Relaxed structures from a DFT study of self-trapped holes (a peroxide at charge +2) in amorphous InGaZnO4

They can include metastable forms and reference structures, such as a clean host or a free molecule. Learned potentials proposed many of the starting structures, and made any amorphous part.

A periodic cell (24 Ga, 24 In, 96 O and 24 Zn atoms, charge +2), relaxed in r2SCAN:
168
Lattice="12.9229 0 0 0 12.9229 0 0 0 12.9229" pbc="T T T"
O 5.829 0.688 0.048
Ga 11.232 1.989 0.036
O 9.764 3.08 0.034
O 8.509 8.362 0.115
Ga 6.965 4.998 0.175
Ga 12.719 10.802 0.313
In 3.796 0.429 0.623
O 1.612 3.933 0.672
O 10.842 0.235 0.836
O 8.687 5.594 0.791
O 11.244 9.862 0.765
Ga 9.682 7.124 0.992
O 6.415 10.5 0.992
Ga 3.397 4.024 1.226
In 6.75 8.442 1.215
O 3.42 11.118 1.304
O 4.696 8.051 1.355
O 8.065 12.876 1.428
Ga 0.176 0.73 1.64
O 12.092 2.338 1.7
O 6.905 3.786 1.653
O 0.311 11.799 1.706
Zn 6.66 1.2 1.763
O 2.061 0.873 1.938
In 9.204 3.898 1.923
In 12.852 4.355 1.942
Ga 1.845 6.877 1.856
Ga 5.159 11.173 2.094
Ga 9.66 0.006 2.248
O 3.204 5.669 2.221
O 4.985 0.039 2.433
O 10.334 7.656 2.603
O 2.209 8.52 2.643
Zn 10.884 9.559 2.642
Zn 2.11 11.801 2.563
O 0.392 6.265 2.801
O 3.661 3.089 2.929
O 10.97 4.486 2.918
Ga 4.019 8.533 2.965
O 6.975 7.925 3.198
O 9.566 1.583 3.299
O 10.369 11.545 3.25
O 4.849 10.1 3.523
O 12.825 0.793 3.646
O 6.554 1.964 3.621
Ga 6.801 3.811 3.551
Zn 4.737 1.395 3.827
Zn 11.037 6.289 3.805
In 1.905 2.024 3.892
In 11.438 2.433 3.853
O 0.478 3.498 3.904
O 8.502 4.418 3.886
Zn 3.777 4.899 3.878
Zn 1.259 9.313 4.148
O 12.231 9.74 4.099
O 5.675 5.028 4.265
Ga 6.167 6.776 4.34
O 1.638 11.223 4.285
O 4.457 7.522 4.429
Zn 6.386 9.599 4.546
In 12.418 11.886 4.517
Zn 8.159 1.393 4.714
Zn 0.962 6.243 4.715
O 3.279 0.836 4.856
O 8.246 9.814 4.863
Zn 9.321 11.358 4.869
O 2.728 5.486 5.399
O 12.192 5.685 5.463
O 10.247 7.504 5.491
Zn 9.281 4.013 5.623
O 1.465 7.972 5.567
Zn 11.571 8.884 5.641
Ga 8.612 8.29 5.792
O 8.187 12.691 5.813
O 11.043 2.954 5.859
Zn 12.876 3.899 5.937
Zn 3.317 7.379 5.933
O 6.96 7.395 5.903
O 7.798 2.812 5.969
In 2.681 12.112 5.989
O 10.886 11.823 6.059
O 5.016 11.453 6.184
O 1.771 2.946 6.288
O 5.426 10.005 6.357
O 0.633 12.774 6.377
Ga 2.891 4.328 6.821
Zn 6.585 12.268 6.832
Zn 10.997 6.189 6.893
O 2.333 10.376 7.023
O 4.569 3.738 7.309
Zn 1.128 8.933 7.266
O 12.199 9.55 7.311
O 9.683 4.816 7.427
O 8.56 8.69 7.596
In 9.445 12.48 7.609
In 1.009 1.562 7.733
Ga 7.673 2.266 7.669
O 4.163 7.742 7.706
Zn 3.974 9.802 7.728
In 12.371 11.658 7.736
O 2.94 0.554 7.832
O 6.277 1.049 7.867
In 6.51 7.958 7.915
O 12.828 3.542 8.048
In 10.875 2.838 8.139
O 9.274 1.516 8.201
In 4.424 1.938 8.331
O 2.314 5.364 8.256
O 12.039 0.885 8.505
O 11.302 7.163 8.479
In 10.377 9.079 8.632
O 7.597 11.791 8.58
Zn 5.782 4.579 8.673
O 6.927 6.117 8.765
O 10.52 11.209 8.839
O 7.511 3.566 8.947
Ga 8.588 5.116 8.916
Ga 2.978 6.96 8.939
O 1.442 8.014 9.01
Zn 0.815 4.626 9.284
O 4.136 10.819 9.329
O 0.833 11.705 9.454
Ga 12.685 7.483 9.636
Ga 6.49 12.871 9.715
In 2.89 12.489 9.782
O 6.263 8.679 9.891
O 4.772 0.722 10.049
O 4.707 3.492 10.013
O 10.269 3.756 10.013
O 1.55 1.453 10.053
Zn 8.194 10.698 10.134
O 9.05 8.972 10.316
O 11.904 8.984 10.385
In 12.612 0.42 10.495
O 12.831 5.897 10.541
O 8.988 5.985 10.492
O 3.822 6.46 10.488
Ga 5.206 10.036 10.579
Zn 0.383 10.253 10.579
O 7.43 1.15 10.735
In 8.815 2.624 11.01
O 1.912 4.29 10.963
Ga 3.751 4.675 11
In 7.661 7.479 11.007
O 6.438 11.371 10.973
O 10.6 1.12 11.255
In 10.776 5.345 11.422
In 5.663 2.196 11.539
O 11.987 11.621 11.675
O 7.094 3.733 11.786
O 4.063 9.275 11.819
O 9.031 11.211 11.905
O 2.925 12.246 11.883
In 1.75 2.409 11.961
In 10.315 9.183 11.972
Ga 10.326 12.402 12.121
Ga 0.9 5.405 12.193
O 1.172 9.936 12.351
O 0.099 1.294 12.503
O 6.354 6.728 12.521
In 4.105 7.165 12.513
O 10.845 7.158 12.481
Ga 2.897 10.503 12.551
O 3.685 2.395 12.738
O 4.334 4.947 12.743
O 12.232 4.634 12.778
Zn 7.238 11.927 12.803
O 1.883 6.808 12.911

A periodic cell (24 Ga, 24 In, 96 O and 24 Zn atoms, charge +2), relaxed in HSE06:
168
Lattice="12.9229 0 0 0 12.9229 0 0 0 12.9229" pbc="T T T"
O 5.814 0.702 0.048
Ga 11.228 1.977 0.051
O 9.736 3.022 0.083
O 8.505 8.369 0.121
Ga 7.001 5.013 0.167
Ga 12.74 10.79 0.294
In 3.792 0.43 0.611
O 1.591 3.942 0.67
O 8.745 5.593 0.74
O 11.267 9.854 0.744
O 10.861 0.22 0.848
Ga 9.702 7.14 0.978
O 6.411 10.49 0.997
Ga 3.375 4.035 1.222
In 6.751 8.443 1.228
O 4.704 8.034 1.344
O 3.418 11.117 1.294
O 8.081 12.858 1.42
Ga 0.165 0.714 1.632
O 12.098 2.331 1.701
O 6.934 3.853 1.659
O 0.326 11.792 1.676
Zn 6.659 1.146 1.772
O 2.053 0.869 1.927
In 9.211 3.93 1.921
In 12.844 4.344 1.943
Ga 1.837 6.868 1.859
Ga 5.146 11.162 2.086
O 3.196 5.667 2.226
Ga 9.669 12.913 2.249
O 4.973 0.027 2.424
O 10.361 7.654 2.584
O 2.215 8.502 2.65
Zn 10.901 9.569 2.63
Zn 2.104 11.802 2.555
O 0.396 6.243 2.809
O 3.641 3.092 2.917
O 10.975 4.474 2.914
Ga 4.025 8.51 2.953
O 6.987 7.897 3.187
O 10.355 11.518 3.24
O 9.583 1.536 3.326
Ga 6.812 3.815 3.541
O 4.861 10.072 3.498
O 12.807 0.767 3.631
O 6.543 1.971 3.6
Zn 4.715 1.403 3.804
In 11.436 2.414 3.848
Zn 11.069 6.287 3.79
In 1.892 2.012 3.85
O 0.469 3.466 3.898
O 8.519 4.383 3.887
Zn 3.789 4.897 3.877
Zn 1.268 9.321 4.15
O 12.239 9.753 4.106
O 5.691 5.026 4.267
Ga 6.171 6.774 4.342
O 1.638 11.237 4.286
O 4.465 7.516 4.425
In 12.424 11.886 4.54
Zn 6.367 9.595 4.579
Zn 8.147 1.394 4.709
Zn 0.968 6.246 4.733
O 3.251 0.857 4.848
O 8.232 9.816 4.881
Zn 9.311 11.359 4.857
O 2.736 5.474 5.407
O 12.193 5.685 5.468
O 10.245 7.525 5.499
Zn 9.288 3.978 5.636
O 1.477 7.98 5.572
Zn 11.569 8.905 5.649
Ga 8.609 8.299 5.802
O 8.18 12.687 5.81
O 11.047 2.938 5.851
Zn 12.855 3.884 5.941
Zn 3.326 7.37 5.932
O 6.941 7.436 5.901
O 7.79 2.802 5.975
In 2.668 12.134 5.988
O 4.998 11.506 6.142
O 10.884 11.823 6.055
O 1.738 2.958 6.332
O 5.394 10.096 6.347
O 0.621 12.774 6.392
Ga 2.874 4.324 6.835
Zn 6.572 12.29 6.832
Zn 10.979 6.193 6.89
O 2.346 10.398 7.015
O 4.538 3.713 7.327
Zn 1.136 8.962 7.262
O 12.205 9.575 7.316
O 9.69 4.801 7.446
O 8.559 8.671 7.609
In 9.435 12.481 7.586
In 0.998 1.56 7.749
Ga 7.676 2.258 7.674
O 4.165 7.755 7.713
Zn 3.979 9.817 7.727
In 12.355 11.672 7.748
O 2.927 0.566 7.849
O 6.273 1.06 7.876
In 6.53 7.92 7.935
O 12.799 3.533 8.081
O 9.287 1.512 8.168
In 10.864 2.841 8.168
In 4.421 1.923 8.341
O 2.313 5.375 8.263
O 12.046 0.882 8.528
O 11.315 7.188 8.462
In 10.376 9.079 8.632
O 7.597 11.814 8.58
Zn 5.775 4.543 8.668
O 6.92 6.074 8.713
O 10.493 11.204 8.811
O 7.509 3.552 8.948
Ga 8.572 5.101 8.92
Ga 2.977 6.972 8.94
O 1.441 8.02 9.004
Zn 0.81 4.636 9.283
O 4.136 10.812 9.346
O 0.835 11.715 9.45
Ga 12.686 7.497 9.627
Ga 6.497 12.877 9.727
In 2.894 12.487 9.785
O 6.278 8.655 9.896
O 4.778 0.718 10.049
O 4.694 3.487 10.033
O 10.241 3.755 10.046
O 1.552 1.449 10.072
Zn 8.227 10.727 10.124
O 9.061 8.987 10.321
O 11.907 8.996 10.373
In 12.627 0.425 10.506
O 12.82 5.914 10.536
O 8.98 6.007 10.472
O 3.804 6.461 10.492
Ga 5.225 10.025 10.574
Zn 0.396 10.254 10.566
O 7.428 1.165 10.739
O 1.892 4.293 10.971
Ga 3.729 4.677 10.999
In 7.691 7.505 11.043
O 6.456 11.361 10.966
In 8.812 2.622 11.061
O 10.609 1.12 11.272
In 10.773 5.375 11.401
In 5.66 2.199 11.541
O 12.007 11.63 11.671
O 7.092 3.726 11.8
O 4.087 9.271 11.822
O 9.06 11.217 11.902
O 2.947 12.24 11.877
In 1.742 2.418 11.964
In 10.327 9.198 11.962
Ga 10.353 12.403 12.13
Ga 0.883 5.413 12.196
O 1.194 9.939 12.331
O 10.834 7.183 12.448
O 0.099 1.306 12.503
O 6.371 6.723 12.52
In 4.108 7.157 12.51
Ga 2.918 10.5 12.539
O 3.664 2.393 12.74
O 4.299 4.957 12.738
O 12.207 4.667 12.782
Zn 7.256 11.897 12.805
O 1.874 6.803 12.919

A periodic cell (24 Ga, 24 In, 96 O and 24 Zn atoms, charge +1, net moment 1 μB), relaxed in r2SCAN:
168
Lattice="12.9229 0 0 0 12.9229 0 0 0 12.9229" pbc="T T T"
Ga 11.182 1.992 0.036
O 1.887 6.828 0.018
O 5.814 0.696 0.052
O 9.714 3.076 0.056
O 8.494 8.369 0.099
Ga 6.911 5 0.176
Ga 12.71 10.759 0.292
In 3.786 0.427 0.618
O 1.605 3.956 0.687
O 8.624 5.612 0.806
O 11.241 9.823 0.76
O 10.847 0.221 0.866
Ga 9.654 7.124 0.973
O 6.407 10.517 1.025
Ga 3.402 4.048 1.216
In 6.746 8.453 1.203
O 3.414 11.095 1.319
O 4.68 8.101 1.356
O 8.071 12.892 1.396
Ga 0.088 0.698 1.603
O 12.045 2.355 1.694
O 6.88 3.76 1.65
O 0.291 11.769 1.677
Zn 6.65 1.193 1.761
O 2.003 0.868 1.868
In 9.177 3.931 1.921
In 12.818 4.368 1.938
Ga 1.864 6.891 1.89
Ga 5.142 11.154 2.141
O 3.233 5.692 2.229
Ga 9.641 12.903 2.27
O 4.953 0.028 2.441
Zn 2.073 11.8 2.529
O 10.325 7.636 2.58
O 2.265 8.497 2.736
Zn 10.878 9.532 2.654
O 0.398 6.269 2.81
O 3.655 3.098 2.881
O 10.943 4.497 2.928
Ga 4.088 8.498 3.027
O 6.927 7.882 3.173
O 10.355 11.5 3.243
O 9.545 1.504 3.379
O 12.772 0.773 3.596
O 6.539 1.914 3.634
Ga 6.782 3.758 3.551
O 4.895 10.093 3.601
In 1.883 2.045 3.739
Zn 11.05 6.293 3.812
Zn 4.737 1.344 3.88
In 11.407 2.42 3.856
O 0.451 3.484 3.883
O 8.476 4.38 3.889
Zn 3.762 4.876 3.885
O 12.246 9.73 4.099
O 5.657 4.98 4.249
Zn 1.304 9.359 4.201
O 1.603 11.284 4.27
Ga 6.234 6.703 4.368
O 4.55 7.543 4.525
In 12.377 11.879 4.498
Zn 6.43 9.513 4.621
Zn 0.969 6.263 4.732
O 3.196 0.946 4.825
Zn 8.101 1.279 4.769
O 8.341 9.68 4.763
Zn 9.33 11.275 4.885
O 2.733 5.508 5.396
O 12.234 5.639 5.478
O 10.38 7.464 5.452
Zn 9.265 3.974 5.626
O 1.424 7.99 5.607
Ga 8.714 8.188 5.748
Zn 11.724 8.821 5.676
O 8.105 12.536 5.823
O 11.042 2.947 5.87
Zn 12.888 3.872 5.943
O 7.186 7.125 5.881
O 7.802 2.752 5.973
Zn 3.305 7.409 5.96
In 2.603 12.231 5.977
O 10.862 11.855 6.051
O 1.744 3.005 6.353
O 4.755 11.968 6.356
O 0.585 12.826 6.388
O 5.99 9.757 6.628
Ga 2.88 4.375 6.845
O 2.477 10.352 6.846
Zn 6.604 11.704 6.815
Zn 11.047 6.158 6.901
O 4.56 3.763 7.304
Zn 1.236 9.03 7.331
O 12.275 9.592 7.327
O 9.682 4.825 7.421
Zn 4.237 10.075 7.434
O 8.679 8.63 7.541
In 9.389 12.473 7.605
Ga 7.641 2.247 7.688
O 4.155 7.794 7.689
In 12.33 11.707 7.733
In 0.979 1.621 7.786
In 6.535 8.047 7.802
O 2.878 0.628 7.86
O 6.283 1.032 7.93
O 12.793 3.573 8.101
O 9.258 1.513 8.204
In 10.851 2.846 8.166
In 4.438 1.937 8.3
O 2.319 5.428 8.276
O 12.019 0.908 8.535
O 11.358 7.176 8.458
In 10.41 9.095 8.623
O 7.598 11.746 8.6
Zn 5.755 4.621 8.661
Ga 8.519 5.196 8.831
O 6.88 6.196 8.753
O 10.519 11.227 8.822
O 7.502 3.618 8.909
Ga 3.017 7.039 8.936
O 1.469 8.084 9.061
Zn 0.83 4.665 9.29
O 4.104 10.819 9.252
O 0.832 11.713 9.439
Ga 12.715 7.512 9.632
Ga 6.474 12.903 9.658
In 2.891 12.497 9.777
O 6.309 8.742 9.857
O 4.698 3.52 10.003
O 4.738 0.742 10.056
O 1.513 1.458 10.096
O 10.33 3.703 10.078
Zn 8.116 10.643 10.159
O 9.057 8.957 10.293
O 8.977 5.971 10.438
O 11.905 8.996 10.387
In 12.587 0.416 10.515
O 3.817 6.486 10.5
Ga 5.174 10.049 10.506
O 12.846 5.933 10.553
Zn 0.406 10.25 10.555
O 7.408 1.171 10.72
In 7.628 7.466 10.944
In 8.785 2.652 11.01
O 1.908 4.309 10.982
Ga 3.746 4.698 10.993
O 6.389 11.404 10.956
O 10.557 1.1 11.285
In 10.789 5.36 11.369
In 5.633 2.194 11.523
O 11.968 11.612 11.678
O 7.058 3.744 11.78
O 4.068 9.286 11.79
O 9.007 11.192 11.915
O 2.924 12.236 11.885
In 1.721 2.424 11.985
In 10.292 9.182 11.96
Ga 10.302 12.383 12.146
Ga 0.899 5.431 12.21
O 1.182 9.924 12.334
O 0.058 1.307 12.511
O 6.337 6.744 12.5
O 10.808 7.146 12.454
In 4.102 7.192 12.515
Ga 2.908 10.497 12.551
O 3.669 2.399 12.732
O 4.344 4.96 12.742
O 12.223 4.667 12.78
Zn 7.194 11.932 12.788

A periodic cell (24 Ga, 24 In, 96 O and 24 Zn atoms, charge +1, net moment 1 μB), relaxed in HSE06:
168
Lattice="12.9229 0 0 0 12.9229 0 0 0 12.9229" pbc="T T T"
O 1.841 6.852 0.003
O 5.783 0.706 0.096
Ga 11.183 1.985 0.052
O 9.683 3.017 0.12
O 8.491 8.35 0.086
Ga 6.942 4.994 0.204
Ga 12.73 10.752 0.265
In 3.777 0.445 0.641
O 1.571 4.012 0.663
O 11.264 9.815 0.729
O 8.658 5.589 0.806
O 10.865 0.209 0.877
Ga 9.662 7.113 0.96
O 6.416 10.479 1.008
Ga 3.352 4.171 1.201
In 6.748 8.425 1.198
O 4.676 8.14 1.318
O 3.405 11.1 1.304
O 8.07 12.884 1.414
Ga 0.077 0.683 1.624
O 0.327 11.765 1.63
O 12.065 2.355 1.685
O 6.88 3.772 1.683
Zn 6.601 1.121 1.834
O 2.004 0.871 1.862
In 12.799 4.361 1.94
Ga 1.802 6.938 1.868
In 9.159 3.919 1.958
Ga 5.128 11.083 2.106
O 3.229 5.823 2.211
Ga 9.647 12.893 2.271
Zn 2.07 11.805 2.538
O 4.956 12.864 2.488
O 10.343 7.631 2.555
Zn 10.886 9.533 2.629
O 2.254 8.52 2.723
O 3.612 3.247 2.795
O 0.381 6.262 2.818
O 10.939 4.477 2.941
Ga 4.078 8.442 3.003
O 6.947 7.804 3.129
O 10.328 11.467 3.226
O 9.571 1.473 3.394
O 12.7 0.714 3.56
In 2.026 2.124 3.632
Ga 6.731 3.677 3.574
O 4.895 10.039 3.58
O 6.5 1.832 3.698
Zn 11.085 6.294 3.792
In 11.432 2.389 3.856
O 0.476 3.429 3.86
O 8.441 4.291 3.905
Zn 3.773 4.946 3.851
O 12.243 9.732 4.098
Zn 1.299 9.377 4.186
Zn 4.947 0.767 4.26
O 5.662 4.955 4.268
O 1.583 11.302 4.283
Ga 6.263 6.663 4.351
O 4.576 7.518 4.507
In 12.355 11.867 4.508
Zn 6.385 9.457 4.668
O 3.149 0.959 4.809
Zn 8.136 1.276 4.781
Zn 0.972 6.282 4.754
O 8.296 9.679 4.761
Zn 9.311 11.265 4.867
O 2.732 5.506 5.397
O 10.395 7.477 5.439
O 12.25 5.629 5.486
Zn 9.267 3.926 5.638
O 1.456 8.024 5.605
Ga 8.731 8.196 5.718
Zn 11.728 8.843 5.691
O 5.013 12.33 5.832
O 8.127 12.521 5.837
O 11.049 2.927 5.86
Zn 12.881 3.842 5.933
O 7.181 7.175 5.857
Zn 3.324 7.388 5.943
O 7.802 2.72 6.004
O 10.861 11.83 6.049
In 2.562 12.283 5.981
O 1.727 3.02 6.42
O 0.567 12.846 6.426
O 5.953 9.785 6.684
O 2.562 10.427 6.833
Zn 6.615 11.66 6.83
Ga 2.87 4.383 6.853
Zn 11.034 6.149 6.89
O 4.534 3.763 7.328
Zn 1.272 9.109 7.3
O 12.307 9.631 7.326
O 9.686 4.811 7.436
O 8.708 8.652 7.511
Zn 4.203 9.907 7.566
In 9.383 12.475 7.591
Ga 7.629 2.229 7.715
O 4.118 7.799 7.695
In 12.312 11.731 7.749
In 0.979 1.619 7.815
In 6.611 8.078 7.809
O 2.91 0.62 7.861
O 6.253 1.03 7.949
O 12.755 3.554 8.131
O 9.258 1.503 8.2
In 10.833 2.84 8.198
In 4.431 1.961 8.344
O 2.297 5.443 8.275
O 11.37 7.216 8.415
O 12.019 0.905 8.567
Zn 5.751 4.632 8.647
In 10.412 9.106 8.624
O 7.591 11.77 8.609
O 6.886 6.202 8.695
Ga 8.504 5.185 8.831
O 10.497 11.225 8.802
O 7.478 3.622 8.899
Ga 2.982 7.046 8.939
O 1.46 8.121 9.038
Zn 0.806 4.67 9.28
O 4.166 10.866 9.263
O 0.845 11.723 9.435
Ga 12.712 7.533 9.604
Ga 6.466 12.916 9.681
In 2.898 12.511 9.787
O 6.317 8.728 9.869
O 4.693 3.538 10.018
O 4.735 0.758 10.079
O 1.521 1.462 10.084
O 10.278 3.702 10.108
Zn 8.157 10.686 10.169
O 9.059 8.973 10.29
O 8.966 5.995 10.42
O 11.899 9.006 10.373
In 12.604 0.427 10.527
O 12.823 5.956 10.531
O 3.78 6.502 10.5
Ga 5.21 10.06 10.524
Zn 0.413 10.251 10.535
O 7.387 1.195 10.736
O 1.875 4.317 10.974
Ga 3.709 4.71 10.977
In 7.643 7.483 10.975
O 6.417 11.413 10.972
In 8.774 2.645 11.086
O 10.559 1.103 11.307
In 10.78 5.379 11.343
In 5.611 2.198 11.557
O 11.989 11.628 11.667
O 7.045 3.733 11.815
O 4.07 9.3 11.771
O 9.04 11.195 11.925
O 2.938 12.247 11.884
In 1.718 2.439 11.975
In 10.295 9.178 11.952
Ga 0.864 5.444 12.203
Ga 10.332 12.384 12.155
O 1.197 9.926 12.304
O 10.791 7.153 12.428
O 0.062 1.333 12.493
O 6.346 6.725 12.514
In 4.084 7.203 12.508
Ga 2.913 10.512 12.535
O 3.644 2.39 12.695
O 4.286 4.999 12.717
O 12.185 4.696 12.777
Zn 7.213 11.919 12.816

A periodic cell (24 Ga, 24 In, 96 O and 24 Zn atoms, charge +1, net moment 1 μB), relaxed in HSE06:
168
Lattice="12.9229 0 0 0 12.9229 0 0 0 12.9229" pbc="T T T"
O 5.787 0.717 0.105
Ga 11.219 1.938 0.083
O 8.508 8.347 0.067
O 9.706 2.94 0.159
Ga 7.024 5.027 0.201
Ga 12.75 10.783 0.273
O 8.846 5.526 0.604
In 3.793 0.451 0.673
O 1.569 4.014 0.668
O 11.259 9.876 0.705
O 10.9 0.162 0.885
Ga 9.684 7.133 0.959
O 6.451 10.447 1.007
Ga 3.346 4.216 1.196
O 4.71 8.136 1.297
In 6.789 8.402 1.252
O 3.415 11.088 1.31
O 8.101 12.892 1.369
Ga 0.129 0.669 1.69
O 12.102 2.322 1.714
O 6.943 3.852 1.684
O 0.393 11.753 1.659
Ga 1.768 6.946 1.834
O 2.043 0.873 1.931
Zn 6.614 1.074 1.85
In 9.186 3.939 1.948
In 12.812 4.351 1.958
Ga 5.142 11.044 2.084
O 3.216 5.867 2.195
Ga 9.659 12.859 2.264
O 10.403 7.674 2.529
O 4.984 12.822 2.49
Zn 10.889 9.59 2.598
Zn 2.131 11.797 2.595
O 2.241 8.531 2.669
O 3.66 3.31 2.771
O 0.379 6.273 2.831
O 7.241 7.222 2.815
O 10.961 4.489 2.945
Ga 4.06 8.392 2.962
O 10.233 11.4 3.217
O 9.615 1.42 3.405
O 4.906 9.953 3.517
O 12.705 0.684 3.602
Ga 6.745 3.681 3.568
O 6.532 1.824 3.676
In 2.114 2.203 3.657
Zn 3.861 5.022 3.829
Zn 11.112 6.336 3.766
In 11.444 2.376 3.864
O 0.491 3.43 3.87
O 8.486 4.213 3.901
Zn 1.296 9.357 4.133
O 12.294 9.802 4.081
Zn 5.057 0.633 4.324
O 5.713 4.942 4.33
Ga 6.353 6.678 4.272
O 4.61 7.417 4.401
O 1.749 11.26 4.373
In 12.463 11.884 4.621
O 7.985 9.807 4.724
O 3.262 1.081 4.834
Zn 8.173 1.317 4.765
Zn 0.994 6.292 4.754
Zn 9.2 11.284 4.837
Zn 6.042 10.162 5.045
O 2.736 5.486 5.381
O 10.298 7.604 5.381
O 12.232 5.706 5.479
Zn 9.27 3.937 5.65
O 1.597 8.048 5.577
Ga 8.597 8.33 5.606
Zn 11.541 9.028 5.641
O 4.998 12.052 5.646
O 7.173 7.187 5.833
O 11.06 2.937 5.86
Zn 12.853 3.888 5.936
Zn 3.442 7.314 5.905
O 8.113 12.583 5.868
O 7.81 2.726 6.019
O 10.853 11.75 6.036
In 2.782 12.357 5.958
O 1.702 3.014 6.398
O 0.665 12.76 6.424
Ga 2.858 4.361 6.838
Zn 10.945 6.245 6.827
Zn 6.442 12.057 6.935
O 5.907 9.823 6.954
O 2.468 10.402 6.999
O 4.521 3.767 7.341
Zn 1.135 8.863 7.274
O 12.298 9.636 7.281
O 9.694 4.828 7.435
O 8.713 8.765 7.425
In 9.375 12.449 7.587
Ga 7.651 2.228 7.723
O 4.028 7.778 7.697
Zn 4.176 9.808 7.723
In 0.988 1.6 7.782
In 6.695 8.089 7.819
In 12.334 11.717 7.768
O 2.938 0.607 7.866
O 6.255 1.025 7.946
O 12.748 3.529 8.122
O 9.274 1.491 8.208
In 10.823 2.853 8.204
O 2.256 5.401 8.264
In 4.44 1.977 8.367
O 11.345 7.244 8.387
O 12.047 0.882 8.541
Zn 5.758 4.65 8.63
In 10.393 9.121 8.6
O 7.583 11.818 8.648
O 6.909 6.21 8.687
O 10.513 11.231 8.804
O 7.465 3.625 8.888
Ga 8.52 5.17 8.852
Ga 2.925 6.995 8.94
O 1.395 8.059 9.045
Zn 0.764 4.65 9.289
O 4.054 10.836 9.332
O 0.868 11.704 9.429
Ga 12.636 7.497 9.646
In 2.882 12.556 9.842
Ga 6.477 12.92 9.753
O 6.306 8.726 9.895
O 4.7 3.542 10.024
O 4.745 0.761 10.089
O 1.531 1.459 10.078
O 10.243 3.712 10.118
Zn 8.133 10.675 10.157
O 9.05 8.975 10.262
O 8.975 6.022 10.416
O 11.884 9.02 10.359
In 12.607 0.433 10.522
O 12.769 5.916 10.54
O 3.761 6.494 10.487
Zn 0.416 10.241 10.541
Ga 5.193 10.045 10.553
O 7.387 1.209 10.769
O 1.852 4.308 10.972
Ga 3.685 4.705 10.963
In 7.647 7.493 10.995
O 6.39 11.401 10.993
In 8.798 2.618 11.136
O 10.584 1.087 11.311
In 10.699 5.362 11.45
In 5.619 2.231 11.592
O 12.017 11.635 11.655
O 7.075 3.738 11.826
O 4.05 9.287 11.786
In 10.297 9.186 11.935
O 9.045 11.191 11.898
O 2.932 12.26 11.921
In 1.723 2.438 11.986
Ga 0.829 5.436 12.198
Ga 10.349 12.363 12.156
O 1.195 9.925 12.309
O 10.847 7.194 12.435
O 0.086 1.317 12.499
O 6.368 6.706 12.505
In 4.104 7.191 12.502
Ga 2.906 10.512 12.549
O 3.646 2.384 12.691
O 4.257 5.009 12.695
O 12.167 4.676 12.806
Zn 7.239 11.891 12.824
O 1.811 6.846 12.901
